Relaxed point defects in Mg2CdSe3 (Cc)

Each is one defect in a periodic cell, named by the atoms that it adds and removes. Nearby atoms may have rearranged, and its site needn't be the most stable one. Unless it was free, the lattice is the bulk crystal's, which may come from another functional.

V in place of one Cd atom (Cd7Mg16Se24V, charge +3), relaxed in r2SCAN+rVV10:
48
Lattice="6.1136 -6.3454 -6.9047 6.1136 6.3454 -6.9047 8.5395 -6.3454 6.9172" pbc="T T T"
Mg 11.082 -1.057 -10.398
Mg 14.722 -3.166 -10.348
Se 9.782 -3.098 -9.546
Se 13.464 -1.12 -9.534
Se 9.87 1.042 -9.546
Mg 9.812 -3.259 -6.998
Mg 9.808 1.15 -6.999
Mg 6.181 -5.37 -6.938
Mg 13.438 -5.271 -6.888
Mg 17.018 -3.126 -6.924
V 6.134 -1.083 -6.927
Cd 13.443 -1.082 -6.902
Mg 6.188 3.26 -6.923
Se 8.332 -1.057 -6.167
Se 8.551 -5.237 -6.065
Se 15.885 -5.25 -6.063
Se 12.171 1.083 -6.101
Se 12.155 -3.221 -6.036
Se 8.535 3.092 -6.005
Cd 15.94 -5.1 -3.456
Mg 12.186 -3.174 -3.486
Cd 12.187 1.055 -3.468
Mg 12.129 -7.385 -3.447
Cd 8.599 -5.3 -3.412
Mg 4.945 -3.152 -3.364
Mg 8.499 -1.057 -3.378
Cd 4.917 1.019 -3.262
Se 10.927 -1.114 -2.69
Se 7.33 -3.136 -2.564
Se 3.62 -1.135 -2.614
Se 7.418 1.081 -2.566
Se 11.01 -9.459 -2.542
Se 11.099 -5.274 -2.52
Se 14.566 -3.101 -2.529
Se 14.675 -7.428 -2.315
Mg 10.89 -5.338 -0.006
Mg 7.346 -3.193 0.013
Cd 10.976 -1.096 -0.047
Cd 3.722 -1.083 0.062
Se 13.568 -9.3 0.794
Se 13.589 -5.561 0.756
Se 9.765 -3.243 0.924
Se 6.237 -1.063 0.928
Se 13.464 -1.055 0.875
Se 9.818 -7.411 0.961
Mg 9.719 -7.386 3.51
Mg 9.814 -3.288 3.463
Se 8.554 -5.277 4.363

V in place of one Cd atom (Cd7Mg16Se24V, charge -1, atomic moments summing to 3 μB), loosely relaxed in r2SCAN+rVV10:
48
Lattice="6.1136 -6.3454 -6.9047 6.1136 6.3454 -6.9047 8.5395 -6.3454 6.9172" pbc="T T T"
Mg 11.006 -1.049 -10.367
Se 9.769 -3.101 -9.463
Se 13.436 -1.124 -9.545
Se 9.85 1.045 -9.45
Mg 6.154 -5.33 -6.907
Mg 13.458 -5.289 -6.897
Mg 9.738 -3.095 -6.886
Cd 13.459 -1.082 -6.879
Mg 9.718 0.977 -6.883
Mg 6.16 3.228 -6.915
Se 8.58 -5.248 -6.102
Se 15.886 -5.187 -6.092
Se 8.408 -1.066 -6.074
Se 12.174 1.106 -6.1
Se 12.169 -3.245 -6.024
Se 8.562 3.107 -6.025
Mg 4.926 -3.222 -3.45
Mg 12.245 -3.188 -3.457
Mg 8.556 -1.057 -3.528
Cd 4.924 1.101 -3.477
Mg 8.573 3.142 -3.461
Mg 15.894 -9.511 -3.42
Mg 12.257 -7.392 -3.374
Cd 8.554 -5.261 -3.449
Cd 15.877 -5.311 -3.43
Cd 12.23 1.067 -3.446
Se 3.687 -1.116 -2.653
Se 10.971 -9.457 -2.567
Se 11.054 -5.276 -2.562
Se 14.651 -3.095 -2.568
Se 10.97 -1.125 -2.643
Se 7.418 1.041 -2.554
Se 14.654 -7.466 -2.546
Se 7.322 -3.091 -2.541
Mg 11.1 -9.459 0
V 14.371 -7.435 0.018
Mg 11.061 -5.317 0.004
Mg 7.349 -3.164 0.022
Cd 3.731 -1.087 0.003
Cd 10.967 -1.076 0.021
Se 13.462 -5.164 0.804
Se 13.462 -9.669 0.918
Se 9.85 -7.398 0.894
Se 9.753 -3.272 0.91
Se 6.214 -1.053 0.941
Se 13.484 -1.054 0.896
Mg 9.793 -7.395 3.452
Se 8.624 -5.298 4.348

V in place of one Cd atom (Cd7Mg16Se24V, atomic moments summing to 2.5 μB), relaxed in r2SCAN+rVV10:
48
Lattice="6.1136 -6.3454 -6.9047 6.1136 6.3454 -6.9047 8.5395 -6.3454 6.9172" pbc="T T T"
Mg 11.011 -1.053 -10.37
Se 9.767 -3.112 -9.488
Se 13.434 -1.122 -9.539
Se 9.846 1.05 -9.483
Mg 6.139 -5.329 -6.924
Mg 13.445 -5.287 -6.902
Mg 9.763 -3.141 -6.919
Cd 13.458 -1.081 -6.885
Mg 9.75 1.033 -6.921
Mg 6.151 3.227 -6.924
Se 8.558 -5.243 -6.092
Se 15.866 -5.23 -6.059
Se 8.5 -1.056 -6.075
Se 12.183 1.103 -6.094
Se 12.174 -3.238 -6.021
Se 8.547 3.109 -6.02
Mg 4.92 -3.207 -3.465
Mg 12.228 -3.19 -3.457
Mg 8.54 -1.054 -3.497
Cd 4.914 1.076 -3.467
Mg 8.579 3.154 -3.454
Mg 15.885 -9.523 -3.409
Mg 12.252 -7.394 -3.413
Cd 8.566 -5.274 -3.437
Cd 15.862 -5.291 -3.402
Cd 12.216 1.072 -3.442
Se 10.958 -1.121 -2.651
Se 10.978 -9.447 -2.551
Se 7.315 -3.104 -2.558
Se 14.633 -3.089 -2.569
Se 3.677 -1.122 -2.642
Se 7.408 1.052 -2.561
Se 14.653 -7.465 -2.481
Se 11.066 -5.287 -2.546
Mg 11.023 -9.516 0.012
Mg 11.014 -5.28 0.016
Mg 7.346 -3.169 0.008
Cd 3.714 -1.082 0.018
Cd 10.975 -1.08 0.005
V 14.576 -7.427 0.084
Se 13.475 -5.222 0.782
Se 13.458 -9.603 0.868
Se 9.855 -7.4 0.891
Se 9.745 -3.245 0.924
Se 6.209 -1.057 0.925
Se 13.481 -1.054 0.892
Mg 9.789 -7.397 3.452
Se 8.608 -5.303 4.339

V in place of one Cd atom (Cd15Mg32Se48V, charge +1, atomic moments summing to 1.8 μB), relaxed in r2SCAN+rVV10:
96
Lattice="-14.6531 0 -0.0125 -7.3265 12.6908 -0.0062 4.9006 0 -13.8157" pbc="T T T"
Se -10.909 7.307 -13.069
Se -7.328 1.109 -13.012
Se 0.014 1.136 -13.008
Se -10.914 3.264 -13.008
Se -7.425 5.29 -13.015
Se -3.697 7.456 -13.016
Se -3.708 3.108 -12.942
Se 0.066 5.29 -12.914
Se -14.647 9.427 -12.946
Se -7.336 9.455 -12.938
Se -10.904 11.604 -12.941
Se -3.578 11.667 -12.933
Cd -7.292 1.058 -10.36
Cd 0.018 1.089 -10.354
Mg -3.651 3.148 -10.374
Mg -10.947 3.183 -10.367
Mg -7.334 5.292 -10.375
Mg -0.018 5.294 -10.351
Cd -3.652 7.431 -10.364
Mg -14.632 9.487 -10.38
Mg -7.29 9.519 -10.373
Mg -10.975 11.628 -10.376
Mg -3.649 11.653 -10.368
Cd -10.951 7.391 -10.338
Se -12.237 5.225 -9.561
Se -4.91 5.23 -9.581
Se -15.878 11.565 -9.572
Se -8.551 11.583 -9.565
Se -4.801 1.042 -9.479
Se 2.528 1.088 -9.493
Se -8.551 3.236 -9.498
Se -1.254 3.242 -9.468
Se -8.454 7.407 -9.495
Se -1.159 7.401 -9.463
Se -12.217 9.554 -9.509
Se -4.895 9.601 -9.483
Mg -4.881 1.041 -6.917
Mg -12.206 1.071 -6.928
Mg -8.515 3.188 -6.924
Mg -1.211 3.19 -6.905
Cd -12.186 5.262 -6.899
Cd -4.864 5.266 -6.915
Mg -15.884 7.397 -6.915
Mg -8.528 7.399 -6.922
Mg -12.189 9.519 -6.926
Mg -4.864 9.548 -6.919
Cd -15.855 11.611 -6.921
Cd -8.525 11.613 -6.914
Se -9.779 1.12 -6.121
Se -2.457 1.111 -6.105
Se -13.457 7.442 -6.089
Se -6.105 7.463 -6.11
Se -13.465 3.12 -6.005
Se -6.116 3.101 -6.032
Se -9.685 5.29 -6.044
Se -2.364 5.288 -5.989
Se -9.785 9.444 -6.041
Se -17.118 9.453 -6.036
Se -13.358 11.619 -6.038
Se -6.029 11.651 -6.032
Cd -9.742 1.07 -3.477
Cd -2.441 1.065 -3.466
Mg -6.089 3.152 -3.469
Mg -9.747 5.293 -3.487
Cd -6.094 7.43 -3.463
Cd -13.4 7.465 -3.453
Mg -17.094 9.512 -3.482
Mg -9.741 9.507 -3.479
Mg -13.432 11.645 -3.478
Mg -6.106 11.642 -3.473
Mg -13.404 3.138 -3.447
Mg -2.461 5.298 -3.435
Se -7.331 5.233 -2.655
Se -18.337 11.587 -2.662
Se -11.011 11.567 -2.655
Se -7.256 1.056 -2.566
Se 0.056 1.06 -2.568
Se -11.004 3.248 -2.594
Se -3.68 3.238 -2.569
Se -10.912 7.394 -2.586
Se -3.591 7.408 -2.563
Se -14.692 9.59 -2.578
Se -7.346 9.591 -2.57
Se -14.66 5.245 -2.474
Mg -7.33 1.049 -0.007
Mg -14.633 1.056 -0.035
Mg -10.995 3.166 -0.047
Mg -3.666 3.218 -0.02
V -14.652 5.279 -0.02
Cd -7.334 5.267 -0.013
Mg -18.331 7.368 -0.03
Mg -11.009 7.42 -0.042
Mg -14.62 9.528 -0.029
Mg -7.316 9.538 -0.007
Cd -18.305 11.601 -0.021
Cd -10.977 11.625 -0.015

V in place of one Cd atom (Cd15Mg32Se48V, charge +2, atomic moments summing to 1 μB), relaxed in r2SCAN+rVV10:
96
Lattice="-14.6531 0 -0.0125 -7.3265 12.6908 -0.0062 4.9006 0 -13.8157" pbc="T T T"
Mg -2.434 1.046 -13.815
Mg -2.421 9.542 -13.817
Se -7.497 5.291 -13.077
Se -10.895 7.211 -13.057
Se -7.339 1.107 -12.993
Se 0.014 1.138 -12.998
Se -10.899 3.354 -13.016
Se -3.704 7.454 -13.008
Se -3.716 3.111 -12.936
Se 0.061 5.288 -12.904
Se -14.647 9.423 -12.94
Se -7.346 9.456 -12.922
Se -10.915 11.594 -12.932
Se -3.588 11.677 -12.924
Mg -3.658 3.146 -10.369
Cd -3.654 7.44 -10.354
Mg -14.642 9.484 -10.373
Mg -7.285 9.535 -10.357
Mg -10.973 11.632 -10.366
Mg -3.651 11.655 -10.356
Cd -7.285 1.042 -10.34
Cd 0.01 1.095 -10.342
Mg -10.938 3.187 -10.322
Mg -7.343 5.291 -10.343
Mg -0.037 5.295 -10.341
Cd -10.951 7.387 -10.249
Se -12.251 5.219 -9.56
Se -4.916 5.234 -9.591
Se -15.882 11.561 -9.565
Se -8.554 11.588 -9.56
Se -4.799 1.041 -9.472
Se 2.525 1.095 -9.497
Se -8.544 3.23 -9.498
Se -1.264 3.245 -9.463
Se -8.444 7.413 -9.494
Se -1.164 7.401 -9.457
Se -12.224 9.558 -9.509
Se -4.894 9.605 -9.477
Mg -4.887 1.04 -6.912
Mg -12.21 1.073 -6.926
Mg -8.512 3.189 -6.916
Mg -1.219 3.188 -6.903
Cd -12.183 5.26 -6.887
Cd -4.866 5.268 -6.915
Mg -15.896 7.405 -6.913
Mg -8.522 7.405 -6.91
Mg -12.191 9.528 -6.921
Mg -4.867 9.555 -6.913
Cd -15.859 11.616 -6.916
Cd -8.526 11.616 -6.911
Se -9.784 1.126 -6.122
Se -2.462 1.111 -6.109
Se -9.684 5.295 -6.05
Se -13.464 7.438 -6.095
Se -6.098 7.464 -6.109
Se -13.474 3.127 -6.001
Se -6.113 3.107 -6.032
Se -2.358 5.291 -5.983
Se -9.788 9.446 -6.042
Se -17.122 9.459 -6.035
Se -13.365 11.62 -6.032
Se -6.034 11.658 -6.03
Cd -9.74 1.067 -3.483
Cd -2.459 1.051 -3.48
Mg -13.392 3.099 -3.454
Mg -6.093 3.157 -3.472
Mg -9.739 5.293 -3.495
Cd -6.1 7.434 -3.466
Cd -13.371 7.543 -3.477
Mg -17.112 9.53 -3.489
Mg -9.737 9.517 -3.483
Mg -6.114 11.639 -3.475
Mg -13.442 11.66 -3.476
Mg -2.495 5.305 -3.444
Se -7.329 5.238 -2.651
Se -18.349 11.6 -2.656
Se -7.262 1.067 -2.557
Se 0.035 1.062 -2.565
Se -3.672 3.237 -2.574
Se -11.009 3.257 -2.595
Se -10.911 7.391 -2.587
Se -3.584 7.416 -2.563
Se -14.714 9.6 -2.565
Se -7.348 9.59 -2.562
Se -11.024 11.561 -2.65
Se -14.62 5.263 -2.393
Mg -10.986 3.12 -0.063
Mg -10.999 7.464 -0.053
Mg -14.619 1.031 -0.045
Mg -3.709 3.222 -0.039
V -14.66 5.286 -0.026
Cd -7.343 5.267 -0.014
Mg -18.376 7.361 -0.048
Mg -14.607 9.551 -0.03
Cd -18.314 11.598 -0.021
Cd -10.984 11.63 -0.015

V in place of one Cd atom (Cd7Mg16Se24V, charge +2, atomic moments summing to 1 μB), relaxed in HSE06:
48
Lattice="6.1136 -6.3454 -6.9047 6.1136 6.3454 -6.9047 8.5395 -6.3454 6.9172" pbc="T T T"
Mg 11.057 -1.057 -10.397
Se 9.788 -3.118 -9.539
Se 13.451 -1.12 -9.541
Se 9.879 1.061 -9.541
Mg 9.787 -3.227 -6.983
Mg 9.782 1.115 -6.988
Mg 6.163 -5.336 -6.932
Mg 13.452 -5.278 -6.883
V 6.129 -1.073 -6.922
Cd 13.433 -1.086 -6.902
Mg 6.167 3.218 -6.92
Se 8.376 -1.056 -6.155
Se 8.547 -5.24 -6.075
Se 15.897 -5.23 -6.056
Se 12.165 1.092 -6.103
Se 12.15 -3.233 -6.034
Se 8.531 3.091 -6.008
Mg 12.193 -3.182 -3.477
Cd 12.189 1.063 -3.463
Mg 12.174 -7.389 -3.417
Cd 8.584 -5.289 -3.424
Cd 15.927 -5.149 -3.432
Mg 4.948 -3.141 -3.404
Mg 8.503 -1.055 -3.427
Mg 8.592 3.165 -3.444
Cd 4.923 1.014 -3.337
Se 10.928 -1.115 -2.682
Se 7.329 -3.121 -2.555
Se 3.632 -1.131 -2.598
Se 7.414 1.064 -2.555
Se 10.993 -9.454 -2.543
Se 11.079 -5.281 -2.528
Se 14.583 -3.098 -2.538
Se 14.684 -7.437 -2.365
Mg 10.955 -9.46 -0.007
Mg 10.945 -5.344 0.004
Mg 7.351 -3.184 0.019
Cd 10.972 -1.092 -0.03
Cd 3.718 -1.088 0.067
Se 13.54 -9.346 0.812
Se 13.551 -5.489 0.762
Se 9.808 -7.407 0.945
Se 9.771 -3.257 0.927
Se 6.23 -1.06 0.943
Se 13.476 -1.057 0.869
Mg 9.741 -7.389 3.501
Mg 9.804 -3.255 3.48
Se 8.565 -5.282 4.359

V in place of one Cd atom (Cd7Mg16Se24V, charge +1, atomic moments summing to 1.8 μB), relaxed in HSE06:
48
Lattice="6.1136 -6.3454 -6.9047 6.1136 6.3454 -6.9047 8.5395 -6.3454 6.9172" pbc="T T T"
Mg 11.035 -1.056 -10.389
Se 9.783 -3.12 -9.52
Se 13.442 -1.12 -9.541
Se 9.867 1.06 -9.519
Mg 9.78 -3.19 -6.957
Mg 9.774 1.08 -6.959
Mg 6.138 -5.301 -6.918
Mg 13.453 -5.284 -6.889
V 6.133 -1.072 -6.919
Cd 13.438 -1.084 -6.897
Mg 6.145 3.192 -6.914
Se 8.546 -5.238 -6.082
Se 15.89 -5.227 -6.055
Se 8.464 -1.056 -6.106
Se 12.175 1.099 -6.094
Se 12.162 -3.238 -6.025
Se 8.533 3.097 -6.013
Mg 12.208 -3.189 -3.463
Mg 8.523 -1.055 -3.46
Mg 12.205 -7.394 -3.412
Cd 8.569 -5.276 -3.43
Cd 15.898 -5.223 -3.417
Mg 4.93 -3.158 -3.442
Cd 4.92 1.031 -3.413
Cd 12.2 1.071 -3.448
Mg 8.581 3.156 -3.447
Se 10.945 -1.117 -2.663
Se 7.317 -3.108 -2.554
Se 3.646 -1.124 -2.61
Se 7.408 1.055 -2.554
Se 10.979 -9.452 -2.542
Se 14.665 -7.455 -2.461
Se 11.065 -5.287 -2.536
Se 14.604 -3.101 -2.548
Mg 10.993 -9.473 0.011
Mg 10.986 -5.326 0.014
Mg 7.349 -3.174 0.017
Cd 3.707 -1.084 0.049
Cd 10.977 -1.086 -0.01
Se 13.499 -9.431 0.84
Se 13.509 -5.388 0.777
Se 9.817 -7.402 0.927
Se 9.764 -3.255 0.92
Se 6.213 -1.058 0.936
Se 13.486 -1.055 0.873
Mg 9.758 -7.395 3.487
Mg 9.792 -3.223 3.481
Se 8.583 -5.29 4.356

V in place of one Cd atom (Cd7Mg16Se24V, charge +3), loosely relaxed in HSE06:
48
Lattice="6.1136 -6.3454 -6.9047 6.1136 6.3454 -6.9047 8.5395 -6.3454 6.9172" pbc="T T T"
Mg 11.083 -1.054 -10.402
Mg 14.718 -3.171 -10.348
Se 9.785 -3.097 -9.545
Se 13.464 -1.123 -9.537
Se 9.875 1.049 -9.547
Mg 9.808 -3.265 -7
Mg 9.804 1.156 -7.005
Mg 6.197 -5.376 -6.946
Mg 13.442 -5.273 -6.882
Mg 17.012 -3.117 -6.935
V 6.142 -1.08 -6.925
Cd 13.436 -1.086 -6.904
Mg 6.203 3.263 -6.933
Se 8.309 -1.058 -6.174
Se 8.556 -5.24 -6.064
Se 15.89 -5.242 -6.064
Se 12.166 1.087 -6.108
Se 12.149 -3.228 -6.038
Se 8.54 3.093 -6.004
Cd 15.948 -5.087 -3.459
Mg 12.183 -3.176 -3.488
Cd 12.182 1.057 -3.474
Mg 12.12 -7.385 -3.441
Cd 8.595 -5.297 -3.416
Mg 4.951 -3.144 -3.354
Mg 8.492 -1.055 -3.374
Cd 4.918 1.015 -3.244
Se 10.921 -1.116 -2.689
Se 7.333 -3.134 -2.555
Se 3.617 -1.137 -2.607
Se 7.417 1.08 -2.558
Se 11.004 -9.461 -2.547
Se 11.091 -5.272 -2.525
Se 14.566 -3.099 -2.534
Se 14.675 -7.434 -2.282
Mg 10.881 -5.345 -0.014
Mg 7.346 -3.187 0.021
Cd 10.977 -1.096 -0.045
Cd 3.723 -1.085 0.068
Se 13.603 -5.584 0.738
Se 13.582 -9.279 0.784
Se 9.769 -3.249 0.927
Se 6.232 -1.061 0.936
Se 13.474 -1.057 0.868
Se 9.813 -7.411 0.96
Mg 9.721 -7.386 3.509
Mg 9.819 -3.296 3.467
Se 8.551 -5.279 4.36

V in place of one Cd atom (Cd7Mg16Se24V, charge -1, atomic moments summing to 3 μB), loosely relaxed in HSE06:
48
Lattice="6.1136 -6.3454 -6.9047 6.1136 6.3454 -6.9047 8.5395 -6.3454 6.9172" pbc="T T T"
Mg 11.005 -1.049 -10.365
Se 9.767 -3.098 -9.455
Se 13.436 -1.123 -9.543
Se 9.845 1.043 -9.441
Mg 6.155 -5.33 -6.909
Mg 13.464 -5.29 -6.892
Mg 9.732 -3.084 -6.879
Cd 13.451 -1.083 -6.881
Mg 9.715 0.967 -6.875
Mg 6.161 3.229 -6.918
Se 8.58 -5.245 -6.099
Se 15.895 -5.176 -6.098
Se 8.398 -1.064 -6.069
Se 12.177 1.107 -6.096
Se 12.17 -3.245 -6.023
Se 8.564 3.106 -6.026
Mg 12.243 -3.189 -3.456
Mg 8.557 -1.055 -3.531
Cd 4.921 1.105 -3.477
Mg 8.573 3.14 -3.461
Mg 15.896 -9.512 -3.431
Mg 12.267 -7.394 -3.364
Cd 8.554 -5.259 -3.449
Cd 15.88 -5.31 -3.436
Mg 4.925 -3.228 -3.447
Cd 12.228 1.067 -3.444
Se 3.69 -1.116 -2.655
Se 10.972 -9.46 -2.571
Se 14.666 -7.465 -2.566
Se 11.053 -5.277 -2.568
Se 14.653 -3.097 -2.572
Se 10.971 -1.124 -2.637
Se 7.413 1.041 -2.551
Se 7.324 -3.091 -2.541
Mg 11.118 -9.441 -0.003
V 14.327 -7.441 0.006
Mg 11.08 -5.333 -0.001
Mg 7.352 -3.161 0.025
Cd 3.731 -1.086 0.002
Cd 10.965 -1.075 0.025
Se 13.466 -5.149 0.814
Se 13.462 -9.688 0.932
Se 9.838 -7.397 0.894
Se 9.761 -3.281 0.897
Se 6.208 -1.052 0.943
Se 13.482 -1.055 0.894
Mg 9.795 -7.396 3.451
Se 8.622 -5.298 4.343
